Relaxed structures: I4/mmm WSi2(110) on P-6m2 WN(0001)

3 cells of WSi2(110) on 7 of WN(0001), with [3-3-1] along [5-4-10]; the film is strained by −3.4% and −4.1% in the plane and +0.9% along its normal. The learned potential PET-MAD placed the film on the substrate, for up to three pairs of terminations. DFT then relaxed up to 6 Å on each side of the interface, with the rest of the substrate held and the rest of the film rigid, and the same atoms of each slab alone.

The interface (28 N, 36 Si and 46 W atoms), relaxed in r2SCAN+rVV10:
110
Lattice="-1.4224 7.3912 0 -5.6898 -4.9275 0 0 0 38.4" pbc="T T F"
N -5.683 -3.28 7.386
N -4.261 -0.816 7.386
N -1.416 -0.817 7.386
N -5.683 1.647 7.386
N -2.838 1.647 7.386
N -4.261 4.111 7.386
N -1.416 4.111 7.386
W -5.684 -4.923 8.515
W -4.262 -2.46 8.515
W -5.684 0.004 8.515
W -2.84 0.004 8.515
W -4.262 2.468 8.515
W -1.417 2.468 8.515
W -2.84 4.932 8.515
N -5.687 -3.283 10.053
N -4.265 -0.819 10.053
N -1.42 -0.819 10.053
N -5.687 1.645 10.053
N -2.842 1.645 10.053
N -4.265 4.109 10.053
N -1.42 4.109 10.053
W -5.688 -4.925 11.424
W -4.266 -2.461 11.424
W -5.688 0.002 11.424
W -2.843 0.002 11.424
W -4.266 2.466 11.424
W -1.421 2.466 11.424
W -2.844 4.93 11.424
N -5.691 -3.284 12.845
N -4.259 4.093 12.849
N -4.269 -0.828 12.854
N -1.433 -0.825 12.851
N -5.696 1.644 12.857
N -2.839 1.646 12.857
N -1.416 4.118 12.851
W -4.23 -2.47 14.284
W -5.676 -0.004 14.329
W -2.853 0.006 14.312
W -4.278 2.457 14.318
W -1.435 2.494 14.276
W -2.853 4.931 14.312
W -1.442 7.367 14.278
N -5.683 -3.28 15.624
N -4.243 -0.862 15.716
N -1.467 -0.83 15.71
N -5.728 1.637 15.695
N -2.84 1.662 15.694
N -4.235 4.076 15.714
N -1.416 4.155 15.717
W -4.231 -2.532 17.128
W -0.062 0.008 17.091
W -1.391 2.5 17.081
W -5.644 -0.025 17.217
W -2.842 0.039 17.226
W -4.303 2.415 17.222
W -2.806 4.907 17.32
Si -5.716 -3.29 19.263
Si -6.222 -0.889 19.5
Si -1.865 0.008 19.537
Si -4.279 0.819 19.463
W -6.641 1.611 19.529
W -2.424 2.471 19.54
Si -4.774 3.358 19.501
W -3.803 -1.612 19.56
Si -2.893 4.944 19.776
W -4.52 -3.702 21.832
Si -4.997 -1.235 21.818
Si -0.717 -0.406 21.838
W -3.096 0.416 21.838
Si -5.464 1.227 21.819
Si -1.194 2.046 21.812
Si -3.584 2.869 21.836
Si -2.64 -2.045 21.901
W -1.67 4.51 21.855
Si -5.705 -3.289 24.131
W -3.812 -1.642 24.128
Si -1.913 0.003 24.131
Si -4.282 0.822 24.134
W -6.655 1.638 24.126
W -2.383 2.463 24.12
Si -4.764 3.28 24.124
Si -6.176 -0.824 24.151
Si -2.858 4.923 24.15
W -4.521 -3.698 26.426
Si -2.624 -2.056 26.426
Si -4.994 -1.234 26.425
Si -0.727 -0.413 26.425
W -3.098 0.408 26.426
Si -5.469 1.229 26.426
Si -1.202 2.051 26.426
Si -3.571 2.872 26.425
W -1.676 4.515 26.426
Si -5.713 -3.282 28.733
W -3.809 -1.643 28.654
Si -6.172 -0.825 28.733
Si -1.905 -0.003 28.733
Si -4.29 0.824 28.733
W -6.654 1.642 28.654
W -2.387 2.464 28.654
Si -4.75 3.282 28.733
Si -2.868 4.93 28.733
W -4.522 -3.698 30.887
W -3.1 0.409 30.887
W -1.677 4.515 30.887
Si -2.645 -2.047 31.092
Si -4.979 -1.238 31.091
Si -0.712 -0.417 31.091
Si -5.49 1.238 31.092
Si -1.223 2.059 31.092
Si -3.557 2.868 31.091

The strained slab of I4/mmm WSi2(110) alone (36 Si and 18 W atoms), relaxed in r2SCAN+rVV10:
54
Lattice="-1.4224 7.3912 0 -5.6898 -4.9275 0 0 0 25.6" pbc="T T F"
Si -5.684 -3.318 6.993
Si -6.187 -0.845 6.993
Si -1.92 -0.023 6.993
Si -4.262 0.788 6.993
Si -4.765 3.262 6.993
Si -2.839 4.894 6.993
W -3.802 -1.671 7.152
W -6.647 1.614 7.152
W -2.379 2.435 7.152
Si -2.617 -2.081 9.322
Si -4.986 -1.261 9.323
Si -0.718 -0.439 9.323
Si -5.462 1.204 9.322
Si -1.195 2.025 9.322
Si -3.563 2.845 9.323
W -4.513 -3.724 9.373
W -3.09 0.382 9.373
W -1.668 4.488 9.373
Si -5.702 -3.312 11.64
W -3.801 -1.671 11.642
Si -6.168 -0.851 11.64
Si -1.901 -0.03 11.64
Si -4.279 0.794 11.64
W -6.646 1.614 11.642
W -2.379 2.435 11.642
Si -4.745 3.255 11.64
Si -2.857 4.9 11.64
W -4.512 -3.725 13.936
Si -2.616 -2.082 13.937
Si -4.985 -1.261 13.935
Si -0.718 -0.439 13.935
W -3.09 0.382 13.936
Si -5.46 1.203 13.937
Si -1.193 2.024 13.937
Si -3.563 2.846 13.935
W -1.667 4.488 13.936
Si -5.704 -3.309 16.244
W -3.801 -1.669 16.165
Si -6.163 -0.851 16.244
Si -1.896 -0.03 16.244
Si -4.282 0.797 16.244
W -6.646 1.616 16.165
W -2.378 2.437 16.165
Si -4.741 3.255 16.244
Si -2.859 4.904 16.244
W -4.513 -3.724 18.398
W -3.091 0.382 18.398
W -1.668 4.488 18.398
Si -2.637 -2.074 18.603
Si -4.97 -1.265 18.602
Si -0.703 -0.444 18.602
Si -5.481 1.211 18.603
Si -1.214 2.032 18.603
Si -3.548 2.841 18.602
